Relaxed crystal structures

Bi2Zn3O6 (I-43m), relaxed in r2SCAN:
{"group": "I-43m", "cell": {"a": 9.2}, "sites": [["Zn", "12d", 0.25, 0.5, 0], ["Bi", "8c", 0.1673, 0.1673, 0.1673], ["O", "24g", 0.1569, 0.1569, 0.3922]]}

Cs2Zn5As4 (Cmcm), relaxed in r2SCAN:
{"group": "Cmcm", "cell": {"a": 11.791, "b": 7.226, "c": 11.957}, "sites": [["Cs", "8e", 0.2821, 0, 0], ["Zn", "8f", 0, 0.8454, 0.1088], ["Zn", "8g", 0.1453, 0.125, 0.25], ["Zn", "4c", 0, 0.4856, 0.25], ["As", "8f", 0, 0.2109, 0.1014], ["As", "8g", 0.1522, 0.7423, 0.25]]}

RbTlZn3O4 (C2), relaxed in r2SCAN:
{"group": "C2", "cell": {"a": 15.449, "b": 6.527, "c": 5.659, "beta": 99.84}, "sites": [["Tl", "4c", 0.139, 0.647, 0.7736], ["Rb", "4c", 0.9015, 0.3664, 0.7401], ["Zn", "2a", 0, 0.954, 0], ["Zn", "2b", 0, -0.0271, 0.5], ["Zn", "4c", 0.191, 0.1106, 0.8254], ["Zn", "4c", 0.8042, 0.8835, 0.6592], ["O", "4c", 0.0656, 0.123, 0.7868], ["O", "4c", 0.9287, 0.8349, 0.713], ["O", "4c", 0.2453, 0.8751, 0.0318], ["O", "4c", 0.7572, 0.1226, 0.4723]]}

NaTlZn3O4 (P21/c), relaxed in r2SCAN:
{"group": "P2_1/n", "cell": {"a": 15.31, "b": 6.61, "c": 5.45, "beta": 106.89}, "sites": [["Tl", "4e", 0.103, 0.5851, 0.9337], ["Na", "4e", 0.1529, 0.2949, 0.4685], ["Zn", "4e", -0.0022, 0.9662, 0.2458], ["Zn", "4e", 0.1973, 0.0607, 0.0766], ["Zn", "4e", 0.1902, 0.8352, 0.5665], ["O", "4e", 0.0762, 0.1343, 0.0849], ["O", "4e", 0.0639, 0.8395, 0.5687], ["O", "4e", 0.2236, 0.7954, 0.2461], ["O", "4e", 0.2509, 0.0649, 0.7851]]}

Rb3TlZn6O8 (P21), relaxed in r2SCAN:
{"group": "P2_1", "cell": {"a": 15.32, "b": 6.541, "c": 5.696, "beta": 100.95}, "sites": [["Tl", "2a", 0.8839, 0.65, 0.7639], ["Rb", "2a", 0.8553, 0.3676, 0.2512], ["Rb", "2a", 0.6331, 0.6308, 0.2471], ["Rb", "2a", 0.6385, 0.3609, 0.7463], ["Zn", "2a", 0.9421, 0.115, 0.8267], ["Zn", "2a", 0.9436, 0.8833, 0.3396], ["Zn", "2a", 0.7493, 0.9685, -0.002], ["Zn", "2a", 0.749, 0.9972, 0.5016], ["Zn", "2a", 0.5546, 0.1061, 0.1602], ["Zn", "2a", 0.5523, 0.8821, 0.6607], ["O", "2a", 0.8156, 0.1389, 0.7909], ["O", "2a", 0.8167, 0.8359, 0.2905], ["O", "2a", 0.9917, 0.8768, 0.0334], ["O", "2a", 0.9926, 0.1215, 0.5304], ["O", "2a", 0.6851, 0.1382, 0.21], ["O", "2a", 0.6814, 0.839, 0.7094], ["O", "2a", 0.5057, 0.8731, 0.9621], ["O", "2a", 0.5084, 0.1164, 0.4617]]}

Rb2NaTlZn6O8 (P21), relaxed in r2SCAN:
{"group": "P2_1", "cell": {"a": 15.372, "b": 6.515, "c": 5.62, "beta": 101.84}, "sites": [["Tl", "2a", 0.8865, 0.6447, 0.7613], ["Rb", "2a", 0.8503, 0.363, 0.2471], ["Na", "2a", 0.5835, 0.7067, 0.2546], ["Rb", "2a", 0.6497, 0.4053, 0.752], ["Zn", "2a", 0.9409, 0.1095, 0.8204], ["Zn", "2a", 0.9428, 0.8785, 0.3342], ["Zn", "2a", 0.7464, 0.956, -0.0281], ["Zn", "2a", 0.7479, 0.9833, 0.476], ["Zn", "2a", 0.5585, 0.1478, 0.1679], ["Zn", "2a", 0.5526, 0.9151, 0.6671], ["O", "2a", 0.8144, 0.127, 0.771], ["O", "2a", 0.8165, 0.8264, 0.2676], ["O", "2a", 0.9943, 0.8727, 0.0314], ["O", "2a", 0.993, 0.1178, 0.5252], ["O", "2a", 0.6846, 0.1291, 0.1826], ["O", "2a", 0.6746, 0.8346, 0.6724], ["O", "2a", 0.4965, 0.9232, 0.955], ["O", "2a", 0.5139, 0.1575, 0.4721]]}

K2NaTlZn6O8 (P21), relaxed in r2SCAN:
{"group": "P2_1", "cell": {"a": 15.126, "b": 6.457, "c": 5.594, "beta": 102.97}, "sites": [["Tl", "2a", 0.8797, 0.6232, 0.7479], ["K", "2a", 0.8578, 0.3507, 0.2389], ["Na", "2a", 0.5875, 0.6981, 0.2618], ["K", "2a", 0.6455, 0.4095, 0.7677], ["Zn", "2a", 0.9409, 0.0978, 0.8206], ["Zn", "2a", 0.941, 0.8654, 0.3303], ["Zn", "2a", 0.7459, 0.955, -0.0298], ["Zn", "2a", 0.7477, 0.9891, 0.4746], ["Zn", "2a", 0.5615, 0.1514, 0.1704], ["Zn", "2a", 0.5533, 0.9154, 0.6683], ["O", "2a", 0.8127, 0.1341, 0.7749], ["O", "2a", 0.8122, 0.8117, 0.2689], ["O", "2a", 0.9913, 0.857, 0.0269], ["O", "2a", 0.9925, 0.1056, 0.5239], ["O", "2a", 0.6895, 0.1456, 0.1777], ["O", "2a", 0.6756, 0.8233, 0.6663], ["O", "2a", 0.4989, 0.9229, 0.9601], ["O", "2a", 0.52, 0.1662, 0.4795]]}

K2NaTlZn6O8 (P21), relaxed in r2SCAN:
{"group": "P2_1", "cell": {"a": 14.968, "b": 6.492, "c": 5.589, "beta": 104.44}, "sites": [["Tl", "2a", 0.8561, 0.59, 0.7215], ["Na", "2a", 0.9008, 0.3068, 0.233], ["K", "2a", 0.6335, 0.622, 0.2715], ["K", "2a", 0.6334, 0.3708, 0.7747], ["Zn", "2a", 0.943, 0.0745, 0.8311], ["Zn", "2a", 0.9392, 0.838, 0.3271], ["Zn", "2a", 0.7485, 0.9743, 0.025], ["Zn", "2a", 0.7508, 0.0193, 0.5269], ["Zn", "2a", 0.557, 0.1113, 0.1694], ["Zn", "2a", 0.5551, 0.8828, 0.6682], ["O", "2a", 0.8191, 0.1511, 0.8408], ["O", "2a", 0.8102, 0.8228, 0.3275], ["O", "2a", 0.975, 0.8118, 0.0081], ["O", "2a", 0.9941, 0.074, 0.5356], ["O", "2a", 0.6898, 0.1664, 0.2244], ["O", "2a", 0.6872, 0.8308, 0.7196], ["O", "2a", 0.5097, 0.8719, 0.9716], ["O", "2a", 0.5104, 0.1228, 0.4706]]}

K2NaTlZn6O8 (P1), relaxed in r2SCAN:
{"group": "P1", "cell": {"a": 8.583, "b": 6.26, "c": 5.482, "alpha": 89.5, "beta": 70.27, "gamma": 69.09}, "sites": [["K", "1a", 0.18, 0.533, 0.91], ["K", "1a", 0.7859, 0.7465, 0.5649], ["Na", "1a", 0.2458, 0.2158, 0.4092], ["Tl", "1a", 0.7341, 0.4977, 0.0979], ["Zn", "1a", -0.0123, 0.0421, 0.2056], ["Zn", "1a", -0.018, 0.0269, 0.7121], ["Zn", "1a", 0.3885, 0.9405, 0.783], ["Zn", "1a", 0.3609, 0.6831, 0.297], ["Zn", "1a", 0.5849, 0.3433, 0.676], ["Zn", "1a", 0.5968, 0.0699, 0.1707], ["O", "1a", 0.1301, 0.1156, 0.8709], ["O", "1a", 0.8562, 0.9225, 0.0323], ["O", "1a", 0.1046, 0.7898, 0.3951], ["O", "1a", 0.8516, 0.2602, 0.5309], ["O", "1a", 0.4632, 0.8955, 0.0853], ["O", "1a", 0.4714, 0.6431, 0.5662], ["O", "1a", 0.4864, 0.3787, 0.0655], ["O", "1a", 0.4965, 0.1341, 0.5541]]}

K2NaTlZn6O8 (P1), relaxed in r2SCAN:
{"group": "P1", "cell": {"a": 15.315, "b": 6.341, "c": 5.576, "alpha": 89.61, "beta": 106.31, "gamma": 90.1}, "sites": [["Tl", "1a", 0.8797, 0.6173, 0.7251], ["Tl", "1a", 0.1221, 0.116, 0.2697], ["K", "1a", 0.8593, 0.347, 0.2139], ["K", "1a", 0.1412, 0.847, 0.7832], ["K", "1a", 0.3456, 0.8921, 0.3095], ["K", "1a", 0.6562, 0.3857, 0.6687], ["Na", "1a", 0.3764, 0.1502, 0.7969], ["Na", "1a", 0.6186, 0.6819, 0.1648], ["Zn", "1a", 0.9409, 0.0958, 0.8056], ["Zn", "1a", 0.0612, 0.5942, 0.1877], ["Zn", "1a", 0.9395, 0.8585, 0.3168], ["Zn", "1a", 0.0645, 0.3574, 0.6801], ["Zn", "1a", 0.7437, 0.9535, 0.9227], ["Zn", "1a", 0.2599, 0.4539, 0.074], ["Zn", "1a", 0.7456, 0.9902, 0.4288], ["Zn", "1a", 0.2553, 0.4916, 0.5665], ["Zn", "1a", 0.4434, 0.643, 0.9523], ["Zn", "1a", 0.4578, 0.385, 0.4649], ["Zn", "1a", 0.5547, 0.1526, 0.0564], ["Zn", "1a", 0.5453, 0.8789, 0.5538], ["O", "1a", 0.8129, 0.137, 0.7388], ["O", "1a", 0.1894, 0.6356, 0.2518], ["O", "1a", 0.8098, 0.8027, 0.2342], ["O", "1a", 0.1946, 0.2996, 0.7672], ["O", "1a", 0.9908, 0.8529, 0.0234], ["O", "1a", 0.0123, 0.3515, 0.9721], ["O", "1a", 0.9934, 0.1003, 0.5187], ["O", "1a", 0.01, 0.5992, 0.4764], ["O", "1a", 0.6887, 0.1488, 0.1216], ["O", "1a", 0.31, 0.6585, 0.8662], ["O", "1a", 0.6773, 0.815, 0.6126], ["O", "1a", 0.3256, 0.3177, 0.3899], ["O", "1a", 0.492, 0.6427, 0.3249], ["O", "1a", 0.5, 0.3973, 0.8412], ["O", "1a", 0.5146, 0.1404, 0.3569], ["O", "1a", 0.4988, 0.8999, 0.8471]]}
